Relaxed structures: amorphous Ge36Ga24Se33S7

A learned potential made each cell by melting and quenching, and DFT then relaxed it at 0 K.

A cell of the glass, with its volume free (24 Ga, 36 Ge, 7 S and 33 Se atoms), relaxed in r2SCAN+rVV10:
100
Lattice="13.5836 0 0 0 13.5836 0 0 0 13.5836" pbc="T T T"
Se 4.979 4.909 0.014
Ge 11.201 3.332 0.32
Ga 2.041 2.84 0.4
Se 1.792 5.168 0.542
Ge 12.931 5.425 0.464
Se 12.944 11.09 0.491
Ga 10.896 12.475 0.458
S 7.541 7.235 0.696
Se 4.205 1.608 0.781
Se 3.837 8.798 0.888
Ga 5.388 6.95 1.217
Se 0.546 1.218 1.326
Ga 5.305 10.723 1.308
Se 10.738 8.023 1.464
Ge 7.71 10.652 1.622
Ge 7.479 3.377 2.149
Ge 8.54 8.435 2.342
Ge 2.028 11.695 2.307
Ga 12.327 9.584 2.379
Ge 9.879 3.34 2.467
Se 0.494 7.966 2.557
Ge 12.984 4.803 2.874
Ge 2.425 9.275 2.928
Ge 10.526 12.813 2.858
Ga 4.592 0.705 3.027
Ge 8.096 12.622 3.035
S 4.311 11.954 3.117
Ge 13.027 2.323 3.195
Ge 6.922 1.28 3.329
Se 4.776 6.059 3.451
Ge 10.76 1.449 3.716
Ge 10.745 5.302 3.822
Ge 7.02 5.077 3.91
Ge 11.981 11.264 4.134
Ga 8.73 6.836 4.198
S 1.237 5.368 4.331
Ga 4.243 8.304 4.336
Ge 0.708 12.191 4.442
Se 2.935 1.57 4.707
Ge 0.529 1.05 4.906
S 7.815 11.2 4.888
Ga 2.806 3.942 5.419
Ge 7.446 1.691 5.649
Ge 6.046 9.67 5.557
Se 11.543 3.901 5.75
Ge 9.76 1.01 6.006
Ge 6.959 4.033 6.141
Ga 13.484 5.173 6.212
Se 9.252 7.571 6.448
Se 11.175 10.8 6.378
Se 5.861 0.106 6.544
Ge 1.981 11.706 6.544
Ge 9.249 12.169 6.578
Se 3.412 7.93 6.746
Se 12.678 7.345 6.894
Ge 4.12 10.484 6.903
Ge 4.69 4.002 6.97
Ge 0.488 1.643 7.328
Ga 8.233 5.597 7.543
Ga 7.412 8.939 7.473
Se 1.385 3.92 7.61
Ge 4.356 1.549 7.715
Ga 10.651 2.542 7.756
Ga 2.329 0.191 7.881
Ga 1.182 8.155 7.925
S 0.77 10.451 8.058
Ga 4.568 6.107 8.26
Ge 8.186 11.131 8.56
Se 6.729 7.037 8.914
Se 12.432 1.564 8.979
Se 9.943 4.619 8.976
Ga 11.598 6.486 8.989
Se 4.51 10.675 9.24
Se 9.219 0.777 9.7
Ga 10.246 10.391 9.666
Ge 5.402 1.238 9.858
Ga 2.191 10.818 9.895
Ge 7.227 13.052 9.921
Ga 1.45 7.291 10.149
Se 10.046 8.006 10.071
Se 1.573 13.151 10.168
Se 6.14 3.506 10.283
S 3.612 6.424 10.358
Se 13.206 5.807 10.682
Se 11.989 11.412 10.75
Ge 3.438 0.734 11.316
Se 2.26 2.871 11.432
Ga 4.168 4.431 11.389
Se 1.606 9.251 11.642
Ga 9.418 1.539 11.943
Ga 12.688 9.499 12.122
Ge 11.504 7.206 12.311
Ga 7.278 12.553 12.295
Se 9.324 3.924 12.379
Se 4.983 11.719 12.727
Se 11.593 1.012 12.811
Se 8.96 10.909 13.116
Ge 6.912 3.135 13.284
Ge 3.005 13.155 13.453
S 8.024 0.692 13.573

A cell of the glass, with its volume free (24 Ga, 36 Ge, 7 S and 33 Se atoms), relaxed in r2SCAN+rVV10:
100
Lattice="13.4969 0 0 0 13.4969 0 0 0 13.4969" pbc="T T T"
Se 6.078 4.802 0.245
Se 12.074 1.038 0.551
Ge 9.743 6.477 0.791
Ge 7.832 8.024 0.872
Ge 13.05 10.728 1.149
Ge 4.766 11.084 1.183
Ge 8.853 10.254 1.284
Ga 9.812 4.134 1.499
Se 3.063 12.704 1.522
Se 3.395 9.15 1.763
Ga 7.688 0.254 2.044
Se 2.344 3.797 2.04
Ge 4.989 4.069 2.388
Ga 1.696 10.952 2.392
Ge 11.056 9.858 2.458
Ge 6.909 11.331 2.526
Se 12.033 3.743 2.564
Ge 11.196 7.408 2.611
Se 5.66 1.502 2.714
Se 0.182 7.47 2.66
Ga 11.82 1.337 2.925
Ge 6.442 8.23 2.956
Se 8.228 4.123 3.474
Ga 1.529 5.605 3.495
Se 9.683 0.377 3.679
Ge 5.287 6.171 3.879
Se 0.422 0.539 3.997
Ga 1.726 2.567 4.066
S 8.395 8.126 4.271
Se 3.13 6.944 4.546
S 1.695 10.708 4.618
Ga 0.224 9.074 4.658
S 11.098 6.506 4.824
Se 11.664 10.422 4.754
Ga 11.919 4.343 4.863
Ga 5.384 0.947 5.031
Ga 9.034 2.326 4.988
Ga 8.831 6.013 4.993
Ge 6.625 10.587 4.966
Se 4.631 12.177 5.124
S 0.692 4.331 5.254
Se 3.606 2.523 5.649
Ge 5.722 6.125 6.327
Se 10.815 2.96 6.386
Se 7.222 1.583 6.522
Ge 10.188 9.179 6.469
Ge 8.559 11.003 6.533
Ga 0.455 0.427 6.625
Se 0.289 7.573 6.576
Ge 5.857 8.627 6.554
Se 3.596 9.342 6.914
Se 7.893 5.438 7.086
Se 11.857 13.029 7.138
Ga 3.99 11.689 7.501
Ge 1.993 2.14 7.566
Ge 7.884 12.972 7.774
Ge 2.385 7.402 7.875
Ge 3.973 5.365 8.051
Se 1.759 12.191 8.153
Ge 7.261 9.681 8.275
Ge 1.503 4.463 8.357
Se 11.228 5.907 8.453
Ga 12.474 7.868 8.685
Ge 6.009 11.728 8.782
Se 11.381 9.976 9.029
Ga 11.689 0.212 9.417
Ge 2.428 0.685 9.456
Ge 9.277 0.285 9.617
Se 12.477 2.543 9.646
S 5.14 6.384 9.717
Ga 8.119 2.385 9.836
Ga 9.418 6.355 9.942
Se 1.086 7.862 9.961
Se 5.798 2.731 10.15
Ge 8.046 8.364 10.249
S 2.187 3.959 10.518
S 8.969 4.253 10.838
Ga 4.419 0.671 10.907
Se 13.129 12.57 11.013
Ge 10.143 9.391 11.126
Ge 5.968 12.333 11.089
Ge 0.78 1.502 11.238
Ga 1.184 5.785 11.307
Se 3.208 10.109 11.342
Ga 11.14 3.501 11.422
Ge 8.234 12.882 11.648
Ga 4.897 6.462 11.999
Ge 10.644 7.027 12.044
Ge 6.569 8.277 12.261
Se 12.52 5.378 12.398
Ge 5.301 10.425 12.366
Ga 6.032 2.589 12.662
Ge 9.749 11.291 12.679
Se 3.843 1.745 12.957
Se 13.355 9.041 12.95
Se 2.713 6.433 13.093
Ga 2.235 8.861 13.098
Ga 11.936 12.261 13.104
Ge 8.002 1.165 13.278
Ge 10.122 2.356 13.338

A cell of the glass, with its volume free (24 Ga, 36 Ge, 7 S and 33 Se atoms), relaxed in r2SCAN+rVV10:
100
Lattice="13.5258 0 0 0 13.5258 0 0 0 13.5258" pbc="T T T"
Ge 6.9 5.262 0.036
Se 4.609 8.797 0.053
Se 8.165 7.296 0.241
Ga 2.307 2.931 0.548
Se 1.176 0.682 0.689
Se 4.668 2.706 0.706
Se 13.28 10.805 0.661
Se 10.649 3.81 0.835
Ga 5.019 11.068 0.861
Ge 0.692 4.651 1.3
Ga 1.972 6.75 1.42
Ge 10.821 11.148 1.395
Ga 6.588 8.486 1.514
Se 11.418 7.459 1.657
Se 7.271 10.869 1.716
Ge 11.111 0.078 1.801
Ge 5.484 4.599 1.931
Ge 7.698 1.65 2.164
Ga 1.356 10.505 2.503
Ge 13.365 0.404 2.733
S 3.597 11.027 2.681
Ge 3.974 6.274 2.751
Ge 9.882 9.244 2.898
S 1.34 8.363 3.218
Se 9.013 5.515 3.343
Ge 3.545 13.435 3.446
Ge 7.277 3.777 3.47
Se 6.07 0.414 3.628
Ge 9.618 0.906 3.598
Se 5.62 7.876 3.627
Ga 12.649 7.913 3.745
Ge 0.622 4.439 3.767
S 0.366 12.057 3.996
Ga 7.176 11.841 4.105
Se 3.776 2.835 4.202
Ga 8.15 7.772 4.394
Ge 13.337 2.213 4.465
Ge 2.876 5.008 4.619
Se 9.399 12.346 4.743
Se 11.358 9.58 4.78
Ge 12.628 5.869 4.97
Ge 10.933 2.318 5.22
Ge 10.463 4.775 5.17
Ga 4.254 12.201 5.549
S 6.003 10.754 5.638
S 7.075 3.895 5.737
Ga 5.157 2.787 6.089
Se 1.346 1.444 6.234
Ga 0.922 12.534 6.241
Se 2.532 10.878 6.79
Ge 8.446 7.708 6.908
Se 5.2 0.596 7.113
Ge 2.593 5.742 7.133
Ge 10.087 5.906 7.344
Ge 12.532 6.398 7.425
Ga 10.625 1.813 7.674
Se 4.321 7.593 7.678
S 12.793 8.671 7.655
Se 9.219 9.857 7.738
Se 12.539 12.57 7.727
Se 4.308 4.008 8.116
Se 8.983 0.109 8.221
Ga 13.506 1.352 8.315
Ge 7.491 2.566 8.423
Ga 6.701 6.973 8.477
Ga 9.704 3.972 8.8
Ge 0.632 5.076 8.846
Ge 4.149 1.698 8.989
Se 5.534 11.51 9.04
Ge 12.216 3.269 9.253
Ga 3.169 10.781 9.258
Ga 7.589 10.199 9.376
Ge 6.891 4.857 9.736
Ge 3.299 8.376 9.755
Ge 13.116 9.079 9.814
Ga 13.345 11.554 9.833
Ge 1.918 1.062 9.871
Ge 1.155 7.199 10.342
S 7.191 8.249 10.438
Ga 9.565 13.475 10.48
Se 6.038 1.66 10.607
Ge 1.936 12.321 10.707
Se 9.273 5.307 10.814
Ga 5.949 12.795 11.024
Ga 5.112 7.928 11.335
Se 11.73 12.732 11.312
Se 8.178 11.601 11.378
Se 1.729 2.902 11.485
Se 11.184 8.717 11.477
Ge 12.768 3.015 11.699
Se 5.311 5.464 11.655
Se 9 1.437 12.348
Ga 10.464 10.914 12.463
Ga 8.803 3.911 12.719
Se 1.433 7.953 12.768
Ge 12.41 5.116 13.093
Se 4.705 13.017 13.072
Ge 2.257 12.01 13.156
Ge 11.327 1.601 13.329
Ga 12.677 8.486 13.411

A cell of the glass, with its volume free (24 Ga, 36 Ge, 7 S and 33 Se atoms), relaxed in r2SCAN+rVV10:
100
Lattice="13.5414 0 0 0 13.5414 0 0 0 13.5414" pbc="T T T"
Ga 9.196 8.415 0.016
Ge 3.685 0.682 0.272
Se 13.006 7.146 0.28
Ge 6.115 0.289 0.433
Se 6.812 8.451 0.5
Ge 8.091 4.886 0.55
Ge 12.479 12.967 0.664
S 9.94 10.455 0.807
Ge 0.712 11.27 0.917
Ge 5.88 6.089 1.04
Se 9.913 6.413 1.231
Se 12.173 3.065 1.349
Se 2.514 4.577 1.419
Ga 4.623 11.132 1.825
Ge 0.194 8.954 1.858
Se 2.674 12.637 1.861
Se 9.187 0.971 2.038
Ga 2.511 8.187 2.151
Ga 8.445 3.294 2.437
Ga 0.483 3.952 2.556
Se 6.399 12.648 2.556
Ge 11.364 13.377 2.803
Se 6.02 2.81 3.023
Ga 10.477 11.082 3.119
Se 4.176 9.394 3.444
Ge 2.322 6.141 3.471
Ga 9.051 6.282 3.493
Se 6.63 6.626 3.524
Ge 11.927 9.171 3.62
S 0.096 5.763 3.837
Se 1.139 2.003 3.906
Ge 11.982 2.103 3.857
Se 9.74 4.156 4.207
Se 0.742 11.595 4.259
Ga 6.25 0.83 4.481
Se 8.482 10.873 4.53
Ga 5.893 4.563 4.68
Se 10.511 7.572 4.944
Ga 2.779 10.634 5.052
Ge 3.532 4.863 5.264
Se 8.449 1.232 5.371
Ge 13.206 9.836 5.527
Ge 1.642 3.395 5.87
Se 1.617 8.576 6.194
Ga 8.967 9.125 6.158
S 4.436 11.578 6.183
Ge 4.653 0.273 6.322
Ga 8.928 12.641 6.264
S 11.302 12.629 6.37
Se 7.289 4.55 6.665
Se 6.624 8.797 6.856
Ge 2.629 1.508 7.06
S 11.571 2.636 7.276
Se 3.781 6.232 7.278
Ga 11.893 10.616 7.413
Ga 13.474 3.929 7.606
Se 1.089 13.348 7.561
Ga 6.28 6.533 7.711
Ga 12.388 0.581 7.77
Se 11.904 5.84 8.113
Se 10.027 9.478 8.248
Ge 6.048 0.588 8.322
Ge 7.781 12.36 8.356
Ga 6.484 3.014 8.513
Ga 1.134 8.531 8.665
Se 0.103 10.737 9.123
Se 3.071 2.395 9.317
Ga 10.744 3.912 9.265
Ge 6.873 10.067 9.283
Se 4.422 11.05 9.49
Ge 8.614 2.856 9.667
Se 3.335 8.183 9.721
Ge 9.162 0.377 9.785
Ge 0.782 3.104 9.774
Ga 3.37 5.69 9.837
Ge 13.36 6.788 9.805
Se 11.625 0.088 10.033
Se 6.99 6.495 9.983
Ge 5.494 4.585 10.124
Ge 5.018 13.184 10.424
Ge 1.293 5.19 10.882
Ge 2.605 0.343 11.012
Ga 12.665 2.034 11.237
S 11.453 3.931 11.431
Se 9.923 7.889 11.377
Ga 12.813 10.395 11.408
Ge 12.273 8.044 11.63
Ga 3.611 9.736 11.58
Ge 8.93 12.842 11.955
Ge 8.166 3.395 12.1
Se 5.696 3.424 12.247
Se 1.582 11.249 12.163
Ge 6.564 12.174 12.207
Ge 11.025 11.687 12.646
Ge 2.247 2.315 12.843
Ga 1.659 6.105 13.151
Ge 5.392 10.25 13.186
Ge 8.377 1.237 13.338
Ge 13.492 1.497 13.471
S 3.115 7.831 13.49

A cell of the glass, with its volume free (24 Ga, 36 Ge, 7 S and 33 Se atoms), relaxed in r2SCAN+rVV10:
100
Lattice="13.5221 0 0 0 13.5221 0 0 0 13.5221" pbc="T T T"
Ge 3.489 8.556 0.044
Ga 9.319 13.272 0.116
Ge 9.541 9.699 0.231
Se 1.017 8.688 0.403
S 10.176 4.771 0.695
Se 6.575 7.285 0.724
Ga 11.381 6.765 0.767
Ge 6.996 9.68 0.863
Ga 6.116 1.761 1.023
Se 6.922 3.95 1.018
Ga 10.844 2.78 1.524
Se 3.655 11.814 1.577
Ge 3.403 4.927 1.787
Ge 3.18 0.689 1.934
Ge 4.427 7.175 1.854
Se 13.011 1.857 1.955
S 12.653 11.522 2.057
Se 1.045 5.604 2.178
Ge 10.939 10.05 2.259
Se 9.376 13.412 2.533
Ge 11.806 7.897 2.865
Ga 11.822 13.39 3.021
Ga 0.765 8.203 3.058
Se 5.534 0.84 3.211
Ga 7.606 4.193 3.314
Ge 2.823 9.701 3.309
Se 6.926 10.351 3.331
Ga 13.451 3.71 3.51
Se 8.296 6.59 3.519
Ga 9.209 11.098 3.52
Se 9.753 2.945 3.798
Ge 3.604 4.126 4.071
Ge 4.354 7.969 4.284
Ge 5.723 2.988 4.37
Ge 10.496 6.833 4.593
Se 2.105 11.816 4.645
Ge 11.413 4.535 4.679
Ga 6.787 8.264 4.75
Se 1.751 2.694 4.808
Se 12.69 0.315 5.246
Ge 3.534 6.031 5.608
S 9.712 11.795 5.563
Se 1.071 6.073 5.877
Ga 0.143 11.413 6.124
Ge 11.348 10.47 6.347
Se 7.1 13.162 6.505
Ga 11.163 1.494 6.646
Ge 10.319 8.197 6.644
Ga 3.316 12.383 6.733
Ge 5.627 2.882 6.777
Ge 11.961 3.791 6.937
Ge 7.863 8.601 6.944
Se 4.703 10.318 7.043
Ge 1.036 3.852 7.095
Se 8.01 3.184 7.163
Se 1.399 9.286 7.2
Ge 5.025 0.563 7.494
Ge 4.825 5.12 7.548
Ge 8.931 0.905 7.606
Ga 7.147 10.919 7.649
Ga 0.452 7.254 8.038
Se 1.171 12.717 8.046
Ge 6.765 6.629 8.258
Se 10.926 11.398 8.541
Ge 11.613 7.391 8.555
Ge 10.813 5.112 8.677
Ga 8.391 4.834 9.011
Ga 1.187 10.561 9.178
Ga 4.931 10.043 9.437
Se 3.063 2.093 9.485
Ga 3.437 4.497 9.469
Se 12.609 2.018 9.749
Ge 1.852 6.285 9.802
Se 9.175 0.624 9.905
Ge 5.012 0.319 9.956
Se 6.747 11.481 9.994
Ge 10.829 9.292 10.068
Se 5.765 7.874 10.232
Ge 11.93 4.192 10.61
S 3.005 10.394 10.593
Ga 7.096 1.438 10.819
Ga 1.139 1.702 10.913
Se 13.15 9.953 10.95
Ge 12.366 12.361 10.919
Se 7.738 3.887 11.209
Ge 3.591 7.15 11.37
Ga 0.475 5.206 11.464
Se 4.594 4.908 11.668
Ge 3.515 12.507 11.726
S 1.12 13.127 11.801
Ga 10.041 3.742 12.068
Se 9.962 11.472 12.195
Se 10.067 7.734 12.513
S 1.092 3.255 12.63
Se 10.732 1.53 12.94
Se 7.038 0.117 13.044
Ga 3.241 3.671 13.247
Ge 4.89 10.759 13.241
S 4.089 1.553 13.361
Ge 0.112 6.48 13.503

A cell of the glass, with its volume free (24 Ga, 36 Ge, 7 S and 33 Se atoms), relaxed in r2SCAN+rVV10:
100
Lattice="13.4279 0 0 0 13.4279 0 0 0 13.4279" pbc="T T T"
S 11.335 5.629 0.11
Se 12.028 11.868 0.059
Se 2.307 11.892 0.418
Ga 8.552 10.136 0.6
Se 7.547 5.848 0.967
Ge 13.381 5.142 1.144
Se 2.61 7.964 1.184
Ge 9.057 0.918 1.256
Ge 9.898 12.067 1.257
Ga 3.68 0.982 1.445
Se 5.911 12.749 1.529
Ga 12.811 2.862 1.739
Ge 9.811 6.235 1.852
Ga 3.116 10.218 1.964
Se 5.531 3.305 2.086
S 12.615 8.811 2.109
Ge 3.559 4.687 2.34
Ga 0.72 7.063 2.508
Ge 10.648 2.168 2.574
Ge 7.351 9.414 2.594
Ge 5.352 10.766 2.673
Ge 4.121 7.003 2.848
Ga 6.536 7.202 2.824
Ga 7.347 0.472 3.092
Se 1.192 1.763 3.068
Ge 0.247 11.45 3.152
Ga 10.745 8.113 3.318
Ge 9.764 4.298 3.421
Ge 10.299 11.838 3.785
Ge 6.418 2.476 4.211
S 11.843 4.736 4.243
Ge 9.113 9.731 4.228
Se 2.061 10.197 4.152
Ge 2.652 3.391 4.253
Ge 11.053 0.699 4.495
Ge 0.047 0.111 4.555
Ge 0.997 6.852 5.001
Se 12.173 10.623 4.967
Ge 5.311 11.411 5.008
Ge 6.744 6.282 5.112
Ge 11.863 6.847 5.144
Se 3.579 13.201 5.147
Ge 8.052 4.168 5.241
Ge 3.413 7.615 5.16
Se 7.423 12.551 5.235
Ge 4.362 2.087 5.541
Se 1.125 4.453 5.837
Se 4.573 5.549 5.925
Ge 9.783 1.76 6.35
Ge 4.632 9.445 6.477
Ge 9.095 9.198 6.687
Ge 6.816 8.187 6.774
Se 0.386 0.186 7.054
Ge 10.343 7.013 7.135
Ge 12.444 11.527 7.246
Se 11.148 3.593 7.449
Ga 2.727 12.779 7.434
Ge 9.058 4.83 7.463
Se 0.489 9.565 7.767
Ge 4.56 2.884 7.883
Ga 2.417 4.138 8.012
Ga 2.913 10.444 8.049
Ga 9.886 11.143 8.058
Ge 9.448 0.176 8.248
Se 7.437 1.509 8.306
Se 6.538 11.343 8.779
Se 3.674 0.856 9.113
Se 2.463 6.289 9.105
Ge 6.294 7.602 9.131
Se 11.545 6.806 9.287
Se 0.607 2.928 9.364
Ga 5.991 0.145 9.617
Ga 11.993 4.2 9.685
Ga 12.612 8.961 9.746
Ga 7.95 4.412 9.754
Ge 4.632 5.998 9.956
S 10.753 10.324 10.106
Ge 5.744 9.748 10.298
Se 5.681 3.897 10.393
Se 3.31 9.755 10.364
S 0.534 12.451 10.448
Se 10.423 0.683 10.481
Se 8.12 6.908 10.533
Ga 11.794 12.191 11.059
Ga 1.065 3.009 11.736
S 8.808 3.56 11.831
Ga 1.586 10.97 11.789
Se 6.394 0.349 11.915
Se 0.362 8.779 11.879
Ga 11.108 3.829 11.952
Ga 8.555 1.237 12.236
Se 4.377 6.648 12.268
Se 3.263 2.391 12.372
S 1.063 5.245 12.524
Ga 6.765 7.229 12.554
Se 6.336 9.671 12.683
Se 12.571 1.981 12.823
Se 9.89 8.509 12.946
Ga 3.2 4.601 13.328
Ga 11.988 9.414 13.405
